Relaxed structures from a DFT study of O at the (11-21)[1-100] symmetric tilt grain boundary in hcp Ti

They can include metastable forms and reference structures, such as a clean host or a free molecule. Learned potentials proposed many of the starting structures, and made any amorphous part.

A slab (OTi108, net moment 4.8 μB), relaxed in r2SCAN with the first 18 atoms held:
109
Lattice="7.6272 4.865 0 -7.6272 4.865 0 0 0 37.01" pbc="T T F"
Ti -0.97 3.308 15.317
Ti 4.115 3.308 15.317
Ti 1.572 8.173 15.317
Ti -0.056 0.52 16.17
Ti -2.598 5.385 16.17
Ti 2.486 5.385 16.17
Ti -3.851 2.805 16.9
Ti 1.233 2.805 16.9
Ti -1.309 7.67 16.9
Ti -5.126 5.236 17.321
Ti -0.042 5.236 17.321
Ti 5.043 5.236 17.321
Ti -1.321 2.948 18.048
Ti 3.763 2.948 18.048
Ti 1.221 7.813 18.048
Ti 0.301 0.866 18.909
Ti -2.242 5.731 18.909
Ti 2.843 5.731 18.909
Ti -2.887 4.08 6.49
Ti 2.195 4.083 6.489
Ti -0.346 8.949 6.49
Ti 1.714 1.144 7.072
Ti -0.828 6.009 7.072
Ti 4.257 6.01 7.072
Ti -0.218 3.352 7.689
Ti 4.867 3.353 7.69
Ti 2.325 8.216 7.689
Ti -1.12 0.781 8.477
Ti -3.662 5.645 8.477
Ti 1.423 5.645 8.477
Ti -2.782 3.005 9.03
Ti 2.303 3.005 9.029
Ti -0.24 7.87 9.029
Ti -6.156 5.227 9.727
Ti -1.071 5.227 9.728
Ti 4.014 5.227 9.728
Ti -0.262 2.583 10.489
Ti -2.804 7.448 10.489
Ti 2.28 7.448 10.489
Ti -3.568 4.723 11.185
Ti 1.517 4.723 11.185
Ti 6.602 4.723 11.184
Ti -2.747 2.06 11.897
Ti 2.338 2.06 11.896
Ti -0.204 6.925 11.896
Ti -6.182 4.305 12.62
Ti -1.097 4.305 12.62
Ti 3.987 4.305 12.62
Ti -0.183 1.674 13.227
Ti -2.725 6.539 13.226
Ti 2.36 6.539 13.227
Ti -3.658 3.957 13.955
Ti 1.427 3.957 13.954
Ti -1.115 8.822 13.954
Ti -5.391 6.15 14.677
Ti -0.306 6.15 14.677
Ti 4.779 6.15 14.677
Ti -4.123 3.715 19.539
Ti 0.96 3.714 19.539
Ti -1.581 8.58 19.541
Ti -2.389 1.532 20.262
Ti -4.931 6.395 20.26
Ti 0.153 6.396 20.257
Ti -1.438 4.102 21.013
Ti 3.645 4.1 21.009
Ti 1.103 8.966 21.008
Ti 0.191 1.873 21.597
Ti -2.35 6.74 21.602
Ti 2.732 6.742 21.595
Ti -3.998 4.513 22.295
Ti 1.082 4.512 22.291
Ti 6.169 4.511 22.299
Ti -2.321 2.291 23.068
Ti 2.766 2.288 23.069
Ti 0.222 7.153 23.063
Ti -6.615 5 23.728
Ti -1.531 5.001 23.748
Ti 3.545 4.996 23.728
Ti 0.19 2.798 24.413
Ti -2.362 7.665 24.427
Ti 2.73 7.669 24.414
Ti -4.017 5.401 25.191
Ti 1.069 5.41 25.178
Ti 6.147 5.404 25.177
Ti -2.308 3.215 25.827
Ti 2.786 3.193 25.824
Ti 0.245 8.079 25.807
Ti 1.053 1.014 26.501
Ti -1.488 5.913 26.523
Ti 3.594 5.876 26.479
Ti -4.89 3.627 27.332
Ti 0.208 3.644 27.268
Ti 5.301 3.657 27.359
Ti -1.511 1.443 27.939
Ti -4.048 6.317 28.006
Ti 0.947 6.304 27.973
Ti -2.328 4.122 28.543
Ti 2.692 4.138 28.531
Ti 0.159 8.942 28.536
Ti 1.01 1.773 29.274
Ti 3.677 6.659 29.324
Ti -1.567 6.654 29.59
Ti 0.464 4.449 29.962
Ti -4.605 4.52 29.951
Ti 5.569 4.518 30.063
Ti -1.549 2.501 30.52
Ti 1.119 7.319 30.473
Ti 3.354 2.574 30.61
O -2.451 7.745 31.004

A slab (OTi108, net moment 6.3 μB), relaxed in r2SCAN with the first 18 atoms held:
109
Lattice="7.6272 4.865 0 -7.6272 4.865 0 0 0 37.01" pbc="T T F"
Ti -0.97 3.308 15.317
Ti 4.115 3.308 15.317
Ti 1.572 8.173 15.317
Ti -0.056 0.52 16.17
Ti -2.598 5.385 16.17
Ti 2.486 5.385 16.17
Ti -3.851 2.805 16.9
Ti 1.233 2.805 16.9
Ti -1.309 7.67 16.9
Ti -5.126 5.236 17.321
Ti -0.042 5.236 17.321
Ti 5.043 5.236 17.321
Ti -1.321 2.948 18.048
Ti 3.763 2.948 18.048
Ti 1.221 7.813 18.048
Ti 0.301 0.866 18.909
Ti -2.242 5.731 18.909
Ti 2.843 5.731 18.909
Ti -2.889 4.082 6.489
Ti 2.195 4.083 6.488
Ti -0.347 8.949 6.489
Ti 1.714 1.145 7.072
Ti -0.829 6.01 7.072
Ti 4.256 6.01 7.072
Ti -0.219 3.353 7.689
Ti 4.866 3.353 7.689
Ti 2.323 8.218 7.689
Ti -1.12 0.781 8.476
Ti -3.662 5.646 8.476
Ti 1.423 5.646 8.477
Ti -2.783 3.006 9.029
Ti 2.302 3.006 9.029
Ti -0.24 7.871 9.029
Ti -6.156 5.228 9.727
Ti -1.071 5.228 9.727
Ti 4.013 5.228 9.728
Ti -0.262 2.584 10.489
Ti -2.805 7.449 10.488
Ti 2.28 7.449 10.488
Ti -3.568 4.724 11.185
Ti 1.517 4.724 11.185
Ti 6.601 4.724 11.184
Ti -2.747 2.06 11.896
Ti 2.338 2.06 11.896
Ti -0.204 6.925 11.896
Ti -6.182 4.306 12.62
Ti -1.098 4.306 12.62
Ti 3.987 4.306 12.62
Ti -0.183 1.675 13.226
Ti -2.725 6.54 13.226
Ti 2.359 6.54 13.226
Ti -3.658 3.957 13.955
Ti 1.427 3.957 13.954
Ti -1.115 8.822 13.954
Ti -5.391 6.15 14.677
Ti -0.307 6.15 14.677
Ti 4.778 6.15 14.677
Ti -4.12 3.714 19.538
Ti 0.964 3.715 19.539
Ti -1.58 8.579 19.537
Ti -2.389 1.527 20.259
Ti -4.93 6.395 20.261
Ti 0.151 6.395 20.264
Ti -1.438 4.096 21.004
Ti 3.65 4.097 21.011
Ti 1.109 8.965 21.004
Ti 0.197 1.872 21.601
Ti -2.349 6.738 21.598
Ti 2.734 6.739 21.595
Ti -4 4.511 22.293
Ti 1.084 4.508 22.294
Ti 6.178 4.512 22.285
Ti -2.319 2.296 23.064
Ti 2.764 2.296 23.075
Ti 0.233 7.16 23.069
Ti -6.601 4.99 23.737
Ti -1.524 4.989 23.728
Ti 3.556 5.001 23.729
Ti 0.183 2.79 24.424
Ti -2.359 7.682 24.396
Ti 2.731 7.66 24.422
Ti 1.084 5.348 25.175
Ti -3.994 5.399 25.166
Ti 6.153 5.379 25.167
Ti -2.283 3.186 25.819
Ti 2.806 3.206 25.835
Ti 0.227 8.094 25.815
Ti 1.065 1.008 26.514
Ti -1.459 5.81 26.508
Ti 3.599 5.877 26.506
Ti -4.839 3.672 27.277
Ti 5.308 3.659 27.309
Ti 0.229 3.654 27.395
O -0.628 7.375 27.552
Ti -1.509 1.412 27.994
Ti -4.067 6.293 27.982
Ti 1.081 6.299 27.977
Ti -2.381 4.12 28.545
Ti 2.777 4.093 28.567
Ti 0.212 8.967 28.578
Ti -1.411 6.628 29.338
Ti 3.59 6.66 29.327
Ti 1.094 1.802 29.385
Ti -4.64 4.449 29.984
Ti 5.578 4.492 30.014
Ti 0.582 4.575 30.052
Ti 3.603 2.431 30.532
Ti -1.521 2.603 30.487
Ti 0.928 7.359 30.612
